Relaxed structures: Pm-3m YMg(100) on I-42d CaGeN2(001)

2 cells of YMg(100) on 1 of CaGeN2(001), with [01-1] along [010]; the film is strained by +1.1% and +1.1% in the plane and −1.2% along its normal. The learned potential PET-MAD placed the film on the substrate, for up to three pairs of terminations. DFT then relaxed up to 6 Å on each side of the interface, with the rest of the substrate held and the rest of the film rigid, and the same atoms of each slab alone.

The interface (11 Ca, 11 Ge, 8 Mg, 22 N and 8 Y atoms), relaxed in r2SCAN+rVV10:
60
Lattice="5.4352 0 0 0 5.4352 0 0 0 48" pbc="T T F"
N 0.778 1.96 7.347
Ca 2.791 2.735 7.732
Ge 0.262 0.447 8.02
N 1.355 4.582 8.732
N 4.088 0.88 8.822
Ca 0.104 2.784 9.668
Ge 2.734 5.411 9.691
N 3.634 4.009 10.51
N 1.813 1.285 10.647
Ca 5.413 0.003 11.471
Ge 2.728 2.687 11.464
N 1.351 3.634 12.313
N 4.066 1.784 12.387
Ca 2.718 0 13.231
Ge 0 2.718 13.231
N 0.928 1.359 14.114
N 4.507 4.076 14.114
Ge 0 0 14.998
Ca 2.718 2.718 14.998
N 4.076 0.928 15.881
N 1.359 4.507 15.881
Ge 2.718 0 16.764
Ca 0 2.718 16.764
N 1.789 1.359 17.648
N 3.646 4.076 17.648
Ca 0 0 18.531
Ge 2.718 2.718 18.531
N 4.076 1.789 19.414
N 1.359 3.646 19.414
Ca 2.718 0 20.298
Ge 0 2.718 20.298
N 0.941 1.304 21.061
N 4.524 4.021 21.293
Ge 0.029 0.025 22.041
Ca 2.573 2.716 22.138
N 4.12 0.971 22.898
N 1.346 4.616 23.078
Ge 2.746 0.181 23.862
Ca 5.211 2.876 23.892
N 1.836 1.736 24.403
N 3.558 4.416 25.064
Ca 0.169 0.218 25.236
Ge 2.632 2.832 25.799
N 4.254 1.858 26.179
Y 3.143 0.143 27.261
Y 0.219 2.738 27.643
Mg 0.383 0.047 29.372
Mg 2.978 2.816 29.542
Y 3.065 0.083 31.242
Y 0.306 2.766 31.346
Mg 0.335 0.062 33.171
Mg 3.052 2.78 33.171
Y 3.052 0.062 35.05
Y 0.335 2.78 35.05
Mg 0.336 0.062 36.896
Mg 3.054 2.78 36.896
Y 3.053 0.06 38.785
Y 0.335 2.778 38.785
Mg 0.338 0.06 40.697
Mg 3.055 2.778 40.697

The strained slab of Pm-3m YMg(100) alone (8 Mg and 8 Y atoms), relaxed in r2SCAN+rVV10:
16
Lattice="5.4352 0 0 0 5.4352 0 0 0 26.88" pbc="T T F"
Y 2.999 0.126 6.907
Y 0.282 2.844 6.907
Mg 0.282 0.126 8.697
Mg 3 2.844 8.697
Y 3 0.126 10.554
Y 0.282 2.844 10.554
Mg 0.282 0.126 12.447
Mg 3 2.844 12.447
Y 3 0.126 14.326
Y 0.282 2.844 14.326
Mg 0.284 0.126 16.172
Mg 3.002 2.844 16.172
Y 3.001 0.124 18.061
Y 0.283 2.842 18.061
Mg 0.285 0.124 19.973
Mg 3.003 2.841 19.973

The interface (11 Ca, 11 Ge, 8 Mg, 22 N and 8 Y atoms), relaxed in r2SCAN+rVV10:
60
Lattice="5.4352 0 0 0 5.4352 0 0 0 46.08" pbc="T T F"
N 0.778 1.96 6.675
Ca 2.791 2.735 7.06
Ge 0.262 0.447 7.348
N 1.355 4.582 8.06
N 4.088 0.88 8.151
Ca 0.104 2.784 8.996
Ge 2.734 5.411 9.019
N 3.634 4.009 9.838
N 1.813 1.285 9.975
Ca 5.413 0.003 10.799
Ge 2.728 2.687 10.793
N 1.351 3.634 11.641
N 4.066 1.784 11.715
Ca 2.718 0 12.559
Ge 0 2.718 12.559
N 0.928 1.359 13.442
N 4.507 4.076 13.442
Ge 0 0 14.326
Ca 2.718 2.718 14.326
N 4.076 0.928 15.209
N 1.359 4.507 15.209
Ge 2.718 0 16.093
Ca 0 2.718 16.093
N 1.789 1.359 16.976
N 3.646 4.076 16.976
Ca 0 0 17.859
Ge 2.718 2.718 17.859
N 4.076 1.789 18.743
N 1.359 3.646 18.743
Ca 2.718 0 19.626
Ge 0 2.718 19.626
N 0.941 1.317 20.411
N 4.522 4.027 20.613
Ge 0.034 0.023 21.379
Ca 2.62 2.689 21.47
N 4.145 0.954 22.279
N 1.374 4.576 22.336
Ca 5.292 2.886 23.123
Ge 2.746 0.103 23.176
N 1.839 1.649 23.743
N 3.58 4.3 24.313
Ca 0.105 0.263 24.716
Ge 2.656 2.724 25.108
N 4.15 1.781 25.842
Mg 3.108 5.366 26.338
Mg 0.298 2.882 26.635
Y 3.061 2.616 28.106
Y 0.371 0.042 28.472
Mg 0.361 2.744 30.152
Mg 3.085 5.386 30.193
Y 3.088 2.701 32.043
Y 0.37 5.418 32.043
Mg 0.37 2.701 33.922
Mg 3.088 5.418 33.922
Y 3.087 2.701 35.792
Y 0.369 5.418 35.792
Mg 0.373 2.702 37.663
Mg 3.09 5.42 37.663
Y 3.09 2.699 39.459
Y 0.372 5.417 39.459

The strained slab of Pm-3m YMg(100) alone (8 Mg and 8 Y atoms), relaxed in r2SCAN+rVV10:
16
Lattice="5.4352 0 0 0 5.4352 0 0 0 26.88" pbc="T T F"
Mg 0.323 2.682 6.86
Mg 3.041 5.4 6.86
Y 3.041 2.683 8.811
Y 0.323 5.4 8.811
Mg 0.323 2.683 10.699
Mg 3.04 5.4 10.699
Y 3.039 2.683 12.556
Y 0.322 5.401 12.556
Mg 0.322 2.683 14.435
Mg 3.039 5.401 14.435
Y 3.038 2.683 16.305
Y 0.321 5.401 16.305
Mg 0.324 2.685 18.176
Mg 3.042 5.402 18.176
Y 3.041 2.682 19.972
Y 0.324 5.399 19.972
